Relaxed surfaces of RuP8F24Pt (Cmm2)

Miller indices refer to the conventional cell with roughly a = 12.0 Å, b = 11.5 Å, c = 8.2 Å. A slab's termination, or an adsorbate's site, needn't be the most stable one. Unless it was free, the lattice is the bulk crystal's, which may come from another functional.

A (011) slab (96 F, 32 P, 4 Pt and 4 Ru atoms, net moment 6 μB), relaxed in r2SCAN+rVV10 with the first 68 atoms held:
136
Lattice="11.7423 0 0 0 13.6581 0 0 0 29.7539" pbc="T T F"
P 5.871 7.986 11.634
P 5.871 1.139 11.901
F 3.082 4.447 11.902
F 8.66 4.447 11.902
F 2.828 11.464 12.138
F 8.914 11.464 12.138
F 5.871 4.26 12.462
F 5.871 11.466 12.455
F 2.238 6.493 12.673
F 9.505 6.493 12.673
F 1.598 13.376 12.746
F 10.144 13.376 12.746
F 0 2.532 13.742
Pt 5.871 7.277 13.732
F 2.789 1.942 13.757
F 8.953 1.942 13.757
P 5.871 5.064 13.799
P 5.871 12.153 13.859
F 3.043 8.942 14.006
F 8.699 8.942 14.006
Ru 5.871 0.685 14.053
F 0 9.245 14.1
F 1.178 4.464 14.389
F 10.565 4.464 14.389
F 4.693 4.316 14.498
F 7.049 4.316 14.498
F 4.692 11.33 14.472
F 7.05 11.33 14.472
F 1.179 11.213 14.559
F 10.563 11.213 14.559
P 3.761 1.153 14.685
P 7.981 1.153 14.685
P 4.063 8.048 14.773
P 7.68 8.048 14.773
P 0 3.576 14.901
F 2.789 0.036 15.168
F 8.953 0.036 15.168
P 0 10.387 15.167
F 3.043 7.053 15.404
F 8.699 7.053 15.404
F 0 7.056 15.722
F 0 13.508 15.728
F 3.633 2.083 15.939
F 8.109 2.083 15.939
F 4.273 8.965 16.012
F 7.469 8.965 16.012
Pt 0 2.867 16.998
F 3.082 11.189 17.023
F 8.66 11.189 17.023
F 5.871 11.78 17.008
P 0 0.654 17.065
P 0 7.743 17.125
F 2.828 4.531 17.272
F 8.914 4.531 17.272
Ru 0 9.933 17.319
F 5.871 4.834 17.367
F 4.693 0.053 17.655
F 7.049 0.053 17.655
F 1.179 6.92 17.738
F 10.563 6.92 17.738
F 4.692 6.803 17.825
F 7.05 6.803 17.825
F 1.178 13.564 17.765
F 10.565 13.564 17.765
P 1.808 3.637 18.039
P 9.934 3.637 18.039
P 2.11 10.401 17.951
P 9.632 10.401 17.951
F 0 11.401 7.197
F 0 4.426 7.596
F 1.178 13.321 7.878
F 10.564 13.321 7.878
F 1.181 6.395 8.049
F 10.562 6.395 8.049
P 0 12.429 8.365
P 0 5.572 8.651
F 0 2.235 9.2
F 0 8.68 9.199
F 3.094 6.324 10.483
F 8.649 6.324 10.483
F 5.871 6.956 10.469
P 0 9.485 10.535
Pt 0 11.696 10.467
P 0 2.921 10.604
F 2.832 13.346 10.74
F 8.91 13.346 10.74
Ru 0 5.107 10.803
F 5.871 13.649 10.848
F 4.693 8.879 11.143
F 7.049 8.879 11.143
F 1.18 2.095 11.212
F 10.562 2.095 11.212
F 1.178 8.735 11.233
F 10.565 8.735 11.233
F 4.692 1.965 11.298
F 7.051 1.965 11.298
P 2.109 5.562 11.421
P 9.633 5.562 11.421
P 1.807 12.458 11.507
P 9.936 12.458 11.507
P 5.871 12.823 18.17
P 5.871 5.98 18.418
F 3.083 9.285 18.431
F 8.66 9.285 18.431
F 2.825 2.641 18.675
F 8.918 2.641 18.675
F 5.871 9.086 19.083
F 2.234 11.323 19.211
F 9.508 11.323 19.211
F 1.6 4.553 19.279
F 10.143 4.553 19.279
F 3.136 6.909 20.31
F 8.606 6.909 20.31
Pt 5.871 12.15 20.279
P 5.871 9.937 20.392
Ru 5.871 5.092 20.469
F 3.093 0.227 20.554
F 8.649 0.227 20.554
P 3.953 5.876 21.15
P 7.79 5.876 21.15
F 4.695 9.215 21.114
F 7.048 9.215 21.114
F 5.871 2.112 21.227
P 4.065 12.94 21.32
P 7.677 12.94 21.32
F 2.756 5.012 21.673
F 8.986 5.012 21.673
F 3.016 11.943 21.891
F 8.726 11.943 21.891
P 5.871 3.482 21.984
F 4.101 6.738 22.448
F 7.641 6.738 22.448
F 4.253 0.149 22.6
F 7.489 0.149 22.6
F 4.705 3.208 22.973
F 7.037 3.208 22.973

A (111) slab (48 F, 16 P, 2 Pt and 2 Ru atoms, net moment 4 μB), relaxed in r2SCAN+rVV10 with the first 24 atoms held:
68
Lattice="8.0367 0 0 0.5416 11.4178 0 0 0 25.9976" pbc="T T F"
F 1.093 3.209 10.904
F 4.824 3.053 11.305
F 4.915 8.675 11.278
F 0.963 8.91 11.282
F 4.976 11.375 11.583
F 0.879 5.998 11.677
P 5.953 0.012 11.921
P 2.426 5.944 11.851
F 2.58 7.142 12.832
F 6.594 10.159 12.816
F 2.13 1.462 12.918
F 2.484 4.792 12.899
F 2.608 10.528 12.926
F 5.86 1.063 13.079
F 6.532 7.15 13.066
F 6.565 4.817 13.239
P 1.964 0.291 13.938
F 0.409 0.332 14.063
F 4.81 6.019 14.212
P 6.372 6.056 14.171
F 0.901 8.7 14.294
F 4.47 3.079 14.635
F 0.388 3.419 14.655
F 4.887 8.815 14.661
F 2.618 4.822 7.164
F 2.586 7.169 7.283
F 6.54 1.36 7.368
F 7.062 10.447 7.577
P 2.474 5.942 8.234
F 0.926 5.915 8.39
F 4.792 0.286 8.538
P 6.351 0.285 8.484
F 0.936 2.885 8.573
F 5.01 8.711 8.926
F 4.974 3.067 8.953
F 0.912 9.058 8.95
F 2.53 1.687 9.82
P 1.01 2.029 9.874
P 5.007 4.079 10.14
Pt 3.743 5.893 10.064
F 6.608 7.497 10.141
P 5.06 7.678 10.091
F 2.676 10.045 10.125
F 6.558 4.234 10.234
P 1.113 10.004 10.177
Ru 7.495 0.471 10.357
F 2.515 7.455 15.502
P 0.999 7.807 15.566
Pt 3.205 0.259 15.772
F 6.081 1.861 15.843
P 4.533 2.038 15.791
F 2.151 4.43 15.831
P 4.99 9.848 15.823
P 0.588 4.377 15.875
F 6.546 9.985 15.851
Ru 7.491 6.248 16.052
F 1.119 8.965 16.617
F 4.393 3.023 16.988
F 0.457 3.295 16.998
F 4.847 8.845 17.012
F 4.431 5.733 17.305
F 0.353 0.367 17.411
P 1.898 0.314 17.578
P 5.949 5.772 17.638
F 6.056 4.474 18.489
F 2.061 1.482 18.593
F 2.52 10.554 18.592
F 5.881 6.786 18.825

A (010) slab (48 F, 16 P, 2 Pt and 2 Ru atoms, net moment 4 μB), relaxed in r2SCAN+rVV10 with the first 24 atoms held:
68
Lattice="8.1285 0 0 0 11.7423 0 0 0 25.5799" pbc="T T F"
F 0.944 2.789 11.231
F 5.31 2.828 11.221
F 5.31 8.914 11.221
F 0.944 8.953 11.231
F 5.566 5.871 11.408
F 1.283 0 11.715
P 7.103 5.871 11.691
P 2.835 0 11.864
F 2.952 4.693 12.698
F 7.106 4.692 12.717
F 2.952 7.049 12.698
F 7.106 7.05 12.717
F 2.952 1.178 12.882
F 7.106 1.179 12.863
F 2.952 10.565 12.882
F 7.106 10.563 12.863
P 2.835 5.871 13.716
P 7.103 0 13.889
F 1.283 5.871 13.865
F 5.566 0 14.172
F 0.944 3.082 14.349
F 0.944 8.66 14.349
F 5.31 3.043 14.359
F 5.31 8.699 14.359
F 2.889 1.177 7.229
F 2.889 10.566 7.229
F 7.218 4.696 7.344
F 7.218 7.047 7.344
P 2.778 0 8.242
F 1.232 0 8.419
P 7.168 5.871 8.369
F 5.629 5.871 8.612
F 0.907 2.793 8.864
F 5.322 2.823 8.87
F 0.907 8.949 8.864
F 5.322 8.92 8.87
Pt 4.084 0 10.044
F 6.926 1.577 10.046
P 5.385 1.802 10.048
F 2.773 3.617 10.01
P 1.213 3.76 10.046
P 1.213 7.982 10.046
F 2.773 8.125 10.01
P 5.385 9.94 10.048
F 6.926 10.165 10.046
Ru 0.449 5.871 10.057
Ru 0.449 0 15.523
P 1.213 2.111 15.534
P 5.385 4.069 15.532
F 6.926 4.294 15.534
Pt 4.084 5.871 15.536
F 6.926 7.448 15.534
P 5.385 7.673 15.532
P 1.213 9.631 15.534
F 2.773 2.254 15.57
F 2.773 9.488 15.57
F 5.322 3.049 16.71
F 0.907 3.078 16.716
F 0.907 8.664 16.716
F 5.322 8.694 16.71
F 5.629 0 16.968
P 7.168 0 17.211
F 1.232 5.871 17.161
P 2.778 5.871 17.338
F 7.218 1.175 18.236
F 7.218 10.567 18.236
F 2.889 4.694 18.351
F 2.889 7.048 18.351

A (001) slab (48 F, 16 P, 2 Pt and 2 Ru atoms, net moment 4 μB), relaxed in r2SCAN+rVV10 with the first 36 atoms held:
68
Lattice="8.0367 0 0 -0.5416 8.0184 0 0 0 32.0466" pbc="T T F"
F 6.402 1.528 12.554
P 2.506 2.681 12.608
P 4.989 5.337 12.608
F 1.093 6.49 12.554
F 2.671 1.133 12.725
F 0.951 2.742 12.725
F 6.544 5.277 12.725
F 4.824 6.885 12.725
Pt 3.748 4.009 13.871
F 5.011 1.22 15.082
F 6.616 2.936 15.082
F 0.879 5.082 15.082
F 2.484 6.799 15.082
P 5.069 2.774 15.166
P 2.426 5.244 15.166
F 0.93 0.995 15.338
F 6.565 7.023 15.338
F 4.915 2.918 16.708
F 2.58 5.101 16.708
F 2.685 1.146 16.878
P 1.123 1.202 16.875
F 0.963 2.757 16.878
F 6.532 5.262 16.878
P 6.372 6.817 16.875
F 4.81 6.872 16.878
Ru 0 0 18.334
F 4.976 1.239 18.845
F 6.594 2.971 18.845
F 0.901 5.048 18.845
F 2.52 6.78 18.845
P 6.495 1.441 19.121
P 1 6.577 19.121
F 2.608 2.79 19.184
F 4.887 5.228 19.184
F 6.402 1.528 20.682
F 1.093 6.49 20.682
F 0.928 0.993 7.242
F 6.567 7.026 7.242
F 2.687 1.145 8.779
P 1.127 1.206 8.773
F 0.961 2.758 8.779
F 6.534 5.261 8.779
P 6.368 6.812 8.773
F 4.808 6.874 8.779
Ru 0 0 10.228
F 4.975 1.252 10.7
F 6.581 2.97 10.7
F 0.914 5.048 10.7
F 2.52 6.767 10.7
P 6.495 1.441 10.989
P 1 6.578 10.989
F 2.611 2.793 11.059
F 4.884 5.225 11.059
P 2.51 2.685 20.736
P 4.985 5.333 20.736
F 2.674 1.137 20.856
F 0.954 2.745 20.856
F 6.541 5.274 20.856
F 4.821 6.881 20.856
Pt 3.748 4.009 22.011
F 5.006 1.219 23.206
F 6.616 2.942 23.206
F 0.879 5.077 23.206
F 2.489 6.799 23.206
P 5.072 2.771 23.306
P 2.423 5.248 23.306
F 4.939 2.896 24.853
F 2.557 5.122 24.853

A (112) slab (72 F, 24 P, 3 Pt and 3 Ru atoms, net moment 6 μB), relaxed in r2SCAN+rVV10 with the first 59 atoms held:
102
Lattice="8.0367 0 0 1.0832 17.9792 0 0 0 29.273" pbc="T T F"
F 0.93 5.304 11.735
Pt 3.748 1.952 11.789
F 5.351 7.91 12.14
P 6.913 7.958 12.113
F 7.136 12.279 12.13
F 5.907 16.848 12.067
F 6.616 3.456 12.384
P 5.069 3.639 12.386
F 3.15 12.593 12.351
F 1.442 10.426 13.069
F 6.944 14.396 13.117
F 3.213 14.826 13.091
P 1.123 5.814 13.199
F 2.685 5.865 13.177
F 0.879 1.542 13.354
P 2.426 1.436 13.502
F 5.429 10.419 13.454
P 3.048 13.392 13.686
F 4.915 4.208 13.826
F 1.492 13.391 13.818
F 0.963 4.429 13.905
F 3.061 8.881 13.852
Ru 8.037 7.546 13.957
P 1.542 9.187 14.007
F 2.484 0.011 14.13
F 7.648 17.906 14.46
F 2.58 2.261 14.813
P 5.531 11.023 14.887
F 6.532 2.194 15.037
F 4.976 6.672 14.972
F 7.086 11.13 14.965
F 5.553 15.815 15.233
P 6.495 6.616 15.31
F 1.635 9.97 15.361
Pt 4.289 12.779 15.414
F 1.472 16.131 15.36
P 6.372 0.806 15.738
F 5.365 9.695 15.692
F 4.81 0.758 15.765
F 6.594 5.127 15.755
F 2.608 5.441 15.977
F 7.158 14.283 16.009
P 5.61 14.466 16.011
F 0.901 3.274 16.694
F 6.402 7.244 16.742
F 2.671 7.674 16.716
P 1.665 16.641 16.824
F 3.227 16.692 16.802
F 1.421 12.369 16.979
F 4.887 3.267 17.079
P 2.968 12.263 17.128
P 2.506 6.24 17.312
F 0.951 6.239 17.444
F 2.52 1.729 17.477
F 5.457 15.035 17.451
F 1.504 15.256 17.53
Ru 7.495 0.394 17.582
P 1 2.035 17.632
F 3.025 10.838 17.755
F 7.312 13.917 7.306
F 7.471 16.231 7.645
F 1.317 12.234 8.133
F 2.789 15.973 8.239
P 7.294 14.929 8.491
F 2.572 1.785 8.723
F 5.745 14.993 8.672
F 2.625 4.004 9.498
F 3.13 12.782 9.508
P 1.568 12.792 9.567
P 2.175 16.062 9.668
F 1.874 17.594 9.671
F 6.11 17.607 9.845
P 2.475 2.563 10.067
F 0.928 2.545 10.231
Ru 8.587 14.619 10.242
F 1.366 11.452 10.341
F 3.516 16.096 10.468
F 7.119 7.074 10.847
P 5.028 0.209 11.294
F 5.551 13.812 11.319
F 7.083 9.344 11.416
F 6.571 0.329 11.472
F 5.021 4.989 11.607
P 7.067 13.774 11.687
F 3.125 13.075 18.448
P 4.997 3.893 18.503
F 6.553 4.016 18.562
F 5.513 17.501 18.605
F 5.01 8.674 18.835
P 7.032 17.425 18.931
F 1.102 2.812 18.99
Pt 3.752 5.645 19.044
F 4.86 2.57 19.323
F 7.131 15.924 19.331
F 6.621 7.142 19.623
P 5.077 7.339 19.631
F 5.886 0.035 20.376
F 0.877 5.26 20.576
P 2.419 5.157 20.761
F 4.939 7.931 21.065
F 2.479 3.742 21.406
F 2.54 5.998 22.066

A (130) slab (72 F, 24 P, 3 Pt and 3 Ru atoms, net moment 2 μB), relaxed in r2SCAN+rVV10 with the first 59 atoms held:
102
Lattice="8.1285 0 0 0 18.4486 0 0 0 29.1114" pbc="T T F"
F 0.944 16.566 11.555
F 5.31 16.601 11.577
P 7.103 7.456 11.682
Pt 4.099 13.551 11.857
P 7.103 1.197 12.033
F 5.31 10.501 12.138
F 0.944 10.536 12.16
F 5.566 1.113 12.304
F 2.952 6.032 12.293
F 7.106 6.025 12.31
F 6.936 15.077 12.333
P 5.394 15.278 12.395
F 2.781 17.02 12.938
F 2.952 8.281 12.993
F 7.106 8.277 13.012
P 1.22 17.142 12.976
F 0.944 4.003 13.389
F 5.31 3.963 13.387
F 1.283 13.055 13.451
Ru 0.434 0.708 13.604
P 2.835 6.854 13.615
P 2.835 13.01 13.593
F 1.283 6.81 13.757
F 0.944 15.861 13.819
F 5.31 15.902 13.821
P 1.22 2.723 14.232
F 2.952 11.583 14.215
F 7.106 11.587 14.196
F 2.781 2.844 14.27
P 5.394 4.587 14.813
F 5.566 0.303 14.904
F 6.936 4.787 14.875
F 2.952 13.832 14.915
F 7.106 13.839 14.898
F 0.944 9.328 15.048
F 5.31 9.363 15.07
P 7.103 0.218 15.175
Pt 4.099 6.313 15.351
P 7.103 12.408 15.526
F 5.31 3.264 15.631
F 0.944 3.298 15.653
F 6.936 7.839 15.826
F 5.566 12.324 15.797
F 2.952 17.243 15.786
F 7.106 17.236 15.803
P 5.394 8.04 15.888
F 2.781 9.782 16.431
F 2.952 1.043 16.486
F 7.106 1.039 16.505
P 1.22 9.904 16.469
F 1.283 5.817 16.944
F 0.944 15.214 16.882
F 5.31 15.173 16.88
P 2.835 5.772 17.086
Ru 0.434 11.918 17.097
P 2.835 18.065 17.108
F 0.944 8.623 17.312
F 5.31 8.664 17.314
F 1.283 18.02 17.25
F 0.574 9.063 6.798
F 6.596 8.217 7.357
F 0.247 5.643 7.678
P 7.805 8.905 8.074
F 7.245 10.361 8.097
F 2.936 13.325 8.8
P 8.121 5.957 9.18
F 6.801 5.154 9.344
F 2.925 15.555 9.547
F 0.987 4.931 9.793
F 5.109 11.144 9.885
F 1.1 11.249 9.937
Ru 0.232 8.012 9.979
P 2.806 14.117 10.132
F 1.258 14.06 10.279
F 7.125 0.382 10.702
P 1.156 9.918 10.743
F 2.706 9.76 10.783
F 6.886 11.967 11.184
P 5.338 11.801 11.278
F 7.125 2.627 11.402
F 5.56 7.517 11.413
F 2.962 4.347 17.703
P 1.118 13.914 17.72
F 2.684 13.884 17.707
P 5.354 15.771 18.319
F 2.961 6.593 18.404
F 6.898 15.949 18.434
F 5.326 2.091 18.594
Pt 4.084 17.514 18.847
F 5.236 14.435 19.112
F 0.944 14.534 19.139
P 0.295 11.289 19.175
F 6.952 0.577 19.388
P 5.408 0.766 19.407
F 7.638 9.963 19.412
F 7.575 12.217 20.096
F 1.462 11.02 20.18
F 1.213 17.185 20.395
P 2.754 17.041 20.567
F 5.279 1.377 20.834
F 2.783 15.616 21.193
F 2.906 17.861 21.882

A (221) slab (72 F, 24 P, 3 Pt and 3 Ru atoms, net moment 4 μB), relaxed in r2SCAN+rVV10 with the first 60 atoms held:
102
Lattice="8.0367 0 0 0.5416 18.1269 0 0 0 29.3863" pbc="T T F"
F 6.023 5.628 11.704
F 4.345 9.871 11.795
Pt 3.206 12.936 11.948
P 5.412 0.653 11.967
F 4.268 7.076 12.25
P 5.83 7.098 12.199
F 4.374 15.963 12.224
F 8.458 16.187 12.154
F 1.588 2.343 12.457
P 4.448 11.215 12.58
F 6.003 11.347 12.577
F 5.319 2.014 12.735
F 1.978 8.88 13.037
P 0.458 9.218 12.977
F 1.525 0.113 13.204
F 6.053 17.855 13.216
F 8.374 13.547 13.445
F 7.884 4.748 13.489
F 3.928 4.418 13.577
F 0.552 10.656 13.59
P 1.885 13.551 13.628
P 1.423 1.553 13.793
F 7.904 1.631 13.899
Ru 6.954 7.875 13.922
F 4.282 10.635 14.02
F 2.038 14.997 14.181
F 1.602 6.062 14.306
P 8.077 6.035 14.354
F 5.991 15.078 14.401
P 3.985 3.806 15.009
F 1.942 12.787 14.985
F 5.533 3.659 15.117
F 8.396 16.936 15.079
F 3.892 7.784 15.259
F 6.023 12.918 15.3
F 4.345 17.161 15.391
Pt 2.664 2.099 15.543
P 5.412 7.943 15.562
F 3.832 5.126 15.819
F 7.916 5.35 15.75
F 4.268 14.366 15.845
P 5.83 14.388 15.794
F 1.588 9.633 16.053
P 3.906 0.378 16.176
F 5.461 0.51 16.173
F 5.319 9.304 16.331
F 1.978 16.17 16.632
P 8.495 16.508 16.573
F 5.511 7.018 16.812
F 1.525 7.403 16.8
F 7.833 2.71 17.041
F 7.884 12.038 17.085
P 1.343 2.714 17.224
F 3.928 11.708 17.173
F 0.552 17.946 17.186
P 1.423 8.843 17.389
F 7.904 8.921 17.495
Ru 6.954 15.165 17.518
F 4.282 17.925 17.616
F 1.497 4.16 17.777
F 6.1 0.973 7.358
F 0.801 1.726 7.773
F 4.677 2.391 8.567
F 4.433 0.067 8.751
P 5.575 1.13 8.82
F 1.975 13.379 8.952
P 0.661 1.718 9.317
F 2.029 11.088 9.482
F 0.735 3.248 9.591
F 2.132 1.365 9.669
F 8.045 15.857 9.882
F 4.522 15.238 9.99
P 1.904 12.461 10.206
Ru 7.004 0.781 10.42
F 8.396 12.474 10.405
F 2.045 16.784 10.553
F 6.001 7.792 10.812
P 0.514 17.006 10.82
P 4.536 14.634 11.424
F 0.383 9.626 11.475
F 6.077 14.47 11.573
F 3.898 0.468 11.669
P 8.095 13.334 17.932
F 1.619 13.374 17.852
F 1.417 1.947 18.576
P 3.993 11.073 18.595
F 5.543 10.943 18.702
F 3.891 15.047 18.86
F 3.74 6.262 18.991
Pt 2.677 9.367 19.132
P 5.409 15.194 19.167
F 7.986 12.665 19.343
F 3.834 12.379 19.428
P 3.914 7.619 19.735
F 5.466 7.723 19.663
F 5.332 16.527 19.979
F 5.518 14.226 20.379
F 7.855 9.949 20.62
P 1.361 9.944 20.831
F 3.799 7.083 21.193
F 1.507 11.349 21.483
F 1.401 9.093 22.135

A (110) slab (48 F, 16 P, 2 Pt and 2 Ru atoms, net moment 4 μB), relaxed in r2SCAN+rVV10 with the first 34 atoms held:
68
Lattice="8.0367 0 0 0 8.1285 0 0 0 32.2943" pbc="T T F"
P 1.423 2.835 12.862
F 7.904 2.952 12.922
F 7.916 7.106 12.937
F 1.525 1.283 12.971
P 3.985 5.394 12.955
F 5.533 5.31 13.117
F 3.832 6.936 13.098
F 5.511 0.944 13.151
Pt 2.664 4.099 14.19
F 7.854 0.944 15.228
F 7.833 5.31 15.263
F 1.497 6.936 15.281
F 3.804 1.283 15.409
P 1.343 5.394 15.425
F 5.449 7.106 15.443
P 3.906 2.835 15.518
F 5.461 2.952 15.457
F 0.01 2.781 16.671
P 7.954 1.22 16.758
F 1.436 0.944 16.96
F 1.401 5.31 16.979
P 5.289 7.103 16.997
F 3.741 2.952 17.066
F 3.727 7.106 17.053
F 5.482 5.566 17.204
Ru 6.412 0.434 18.199
F 7.342 5.566 19.194
F 1.047 2.952 19.332
F 1.061 7.106 19.345
F 3.351 0.944 19.438
F 3.387 5.31 19.419
P 7.535 7.103 19.401
P 4.87 1.22 19.64
F 4.777 2.781 19.727
F 0.225 1.293 7.269
F 5.642 7.241 7.466
F 1.078 7.352 7.981
P 0.512 0.539 8.601
F 1.875 1.199 8.965
P 5.628 7.147 9.028
F 5.804 5.601 9.133
F 4.081 7.201 9.224
Ru 6.939 0.372 10.158
F 7.726 5.496 11.236
F 1.584 2.959 11.317
F 1.524 6.945 11.263
F 3.927 1.011 11.405
F 3.93 5.308 11.401
P 7.999 7.028 11.382
P 5.451 1.26 11.624
F 5.377 2.82 11.734
P 0.849 2.872 20.879
F 7.334 3.038 20.907
F 0.892 1.318 21.022
P 3.456 5.377 20.974
F 7.377 7.104 20.956
F 5.004 5.273 21.128
F 3.334 6.921 21.137
F 4.968 0.943 21.17
Pt 2.115 4.108 22.208
F 7.323 5.35 23.315
F 3.14 1.245 23.448
F 4.879 2.839 23.431
F 0.998 6.973 23.369
P 3.325 2.789 23.528
P 0.834 5.428 23.463
F 0.913 5.294 25.013
F 3.198 2.944 25.073

A (021) slab (72 F, 24 P, 3 Pt and 3 Ru atoms, net moment 6 μB), relaxed in r2SCAN+rVV10 with the first 58 atoms held:
102
Lattice="11.4307 0 0 5.3995 10.075 0 0 0 30.3053" pbc="T T F"
F 12.324 1.909 11.638
F 7.504 9.961 11.638
F 10.59 4.965 11.758
F 9.378 6.988 11.758
F 13.543 4.56 11.993
F 11.708 7.009 11.982
F 10.417 9.782 11.993
F 7.793 4.665 12.097
Pt 4.99 2.987 12.29
P 10.479 6.273 12.607
P 4.998 0.884 13.014
P 3.14 3.987 13.014
P 6.761 4.047 13.089
F 9.489 0.21 13.846
F 4.667 8.264 13.846
F 0.411 0.246 13.879
F 3.793 0.408 13.877
F 6.146 0.383 13.941
F 2.152 3.151 13.877
F 3.24 5.236 13.941
F 7.771 3.28 13.999
F 6.562 5.301 13.999
F 10.882 2.922 14.09
F 7.716 8.211 14.09
F 13.015 7.791 14.239
P 16.065 9.617 14.624
Ru 10.231 6.125 14.787
P 10.756 3.979 15.227
P 8.588 7.6 15.227
P 12.058 7.218 15.334
F 9.711 3.205 16.101
F 12.02 3.604 16.055
F 7.412 7.045 16.101
F 8.854 8.893 16.055
F 13.155 6.5 16.186
F 11.943 8.524 16.186
F 4.809 1.505 16.307
F 3.598 3.528 16.307
F 7.763 1.1 16.542
F 5.927 3.548 16.53
F 4.637 6.322 16.542
F 2.013 1.205 16.645
Pt 16.04 9.602 16.838
P 4.699 2.813 17.156
P 8.79 0.527 17.563
P 0.981 0.587 17.638
P 4.617 7.499 17.563
F 10.318 4.804 18.394
F 9.108 6.825 18.394
F 11.461 6.861 18.428
F 14.843 7.023 18.425
F 13.201 9.766 18.425
F 8.891 1.776 18.489
F 12.212 1.84 18.547
F 5.765 6.998 18.489
F 7.391 9.894 18.547
F 13.366 4.751 18.638
F 10.502 9.537 18.638
F 9.649 0.305 7.235
F 4.827 8.361 7.235
F 0.56 0.335 7.377
P 16.185 9.689 8.052
F 5.051 1.652 9.294
F 3.842 3.671 9.294
F 6.195 3.709 9.33
F 8.946 2.252 9.417
F 6.211 6.821 9.417
F 1.97 1.18 9.689
P 5.017 3.003 10.065
Ru 16.021 9.591 10.241
P 9.131 1.18 10.532
P 5.353 7.49 10.532
F 7.617 0.832 10.731
F 4.331 6.32 10.731
P 1.012 0.606 10.781
F 9.293 2.155 11.736
F 6.289 7.173 11.736
F 7.241 4.335 18.858
P 10.283 6.156 19.177
Ru 4.445 2.661 19.335
P 4.988 0.523 19.77
P 2.817 4.149 19.77
P 6.261 3.748 19.922
F 6.268 0.164 20.579
F 3.106 5.447 20.579
F 13.086 3.613 20.674
F 9.366 9.828 20.674
F 7.331 3.019 20.798
F 6.124 5.035 20.798
F 10.283 2.859 21.127
F 7.377 7.713 21.127
F 13.057 7.816 21.119
Pt 10.252 6.137 21.389
P 10.27 4.04 22.141
P 8.412 7.144 22.141
P 12.049 7.213 22.14
F 9.098 3.552 23.042
F 11.446 3.571 23.048
F 7.428 6.341 23.042
F 13.07 6.453 23.039
F 8.554 8.402 23.048
F 11.862 8.472 23.039

A (201) slab (72 F, 24 P, 3 Pt and 3 Ru atoms, net moment 6 μB), relaxed in r2SCAN+rVV10 with the first 63 atoms held:
102
Lattice="10.9759 0 0 -5.488 10.0271 0 0 0 31.2865" pbc="T T F"
F 2.836 4.856 11.84
F 8.14 4.856 11.84
F 0 9.71 11.921
F -1.185 2.284 11.969
F 1.185 2.284 11.969
F 4.303 2.112 12.207
F 6.673 2.112 12.207
F -4.126 7.664 12.415
F 4.126 7.664 12.415
F -2.817 9.602 12.361
F 2.817 9.602 12.361
F 5.488 4.096 12.599
P 0 1.939 12.919
P -3.843 8.91 13.315
P 3.843 8.91 13.315
F 0 3.279 13.73
P 0 6.465 13.78
Ru 0 0.065 14.169
F -2.817 8.222 14.273
F 2.817 8.222 14.273
F 0 7.838 14.513
F -1.175 5.8 14.558
F 1.175 5.8 14.558
F 3.819 0.754 14.667
F 7.157 0.754 14.667
F 2.652 2.797 14.69
F 8.324 2.797 14.69
F 4.313 5.674 14.732
F 6.663 5.674 14.732
P 3.67 2.012 15.576
P 7.306 2.012 15.576
P 5.488 5.145 15.608
Pt 5.488 3.037 16.316
P 5.488 9.494 16.341
F 2.652 1.418 16.599
F 8.324 1.418 16.599
F 5.488 6.272 16.681
F -1.185 8.873 16.729
F 1.185 8.873 16.729
F -4.303 8.701 16.967
F 4.303 8.701 16.967
F -2.671 6.165 17.12
F 2.671 6.165 17.12
F -1.362 4.226 17.175
F 1.362 4.226 17.175
F 0 0.658 17.358
P 0 8.528 17.679
P -1.645 5.472 18.075
P 1.645 5.472 18.075
P 5.488 3.028 18.54
F 0 9.868 18.489
Ru 0 6.655 18.929
F 2.671 4.784 19.032
F 8.305 4.784 19.032
F 4.313 2.362 19.317
F 6.663 2.362 19.317
F 5.488 4.4 19.272
F -3.819 7.344 19.426
F 3.819 7.344 19.426
F -2.652 9.386 19.449
F 2.652 9.386 19.449
F -1.175 2.236 19.491
F 1.175 2.236 19.491
F 4.312 5.132 6.786
F 6.664 5.132 6.786
F 2.773 2.823 7.683
F 8.203 2.823 7.683
F 4.111 0.909 7.792
F 6.865 0.909 7.792
P 5.488 5.039 7.803
F 5.488 6.529 8.268
P 3.828 2.186 8.641
P 7.148 2.186 8.641
Ru 5.488 3.426 9.38
F 2.836 1.543 9.66
F 8.14 1.543 9.66
F -1.695 4.232 9.873
F 1.695 4.232 9.873
F -2.854 6.273 9.961
F 2.854 6.273 9.961
F -1.174 9.09 9.977
F 1.174 9.09 9.977
P -1.83 5.466 10.816
P 1.83 5.466 10.816
P 0 8.574 10.86
P 5.488 2.91 11.574
Pt 0 6.471 11.561
P -3.671 8.601 20.331
P 3.671 8.601 20.331
P 0 1.699 20.358
P 0 6.032 21.1
Pt 5.488 9.624 21.074
F 0 2.813 21.445
F -2.653 8.008 21.355
F 2.653 8.008 21.355
F -1.186 5.222 21.701
F 1.186 5.222 21.701
F 0 7.197 22.14
P 5.488 9.613 23.298
F 0 0.938 24.07
F -4.311 8.927 24.051
F 4.311 8.927 24.051
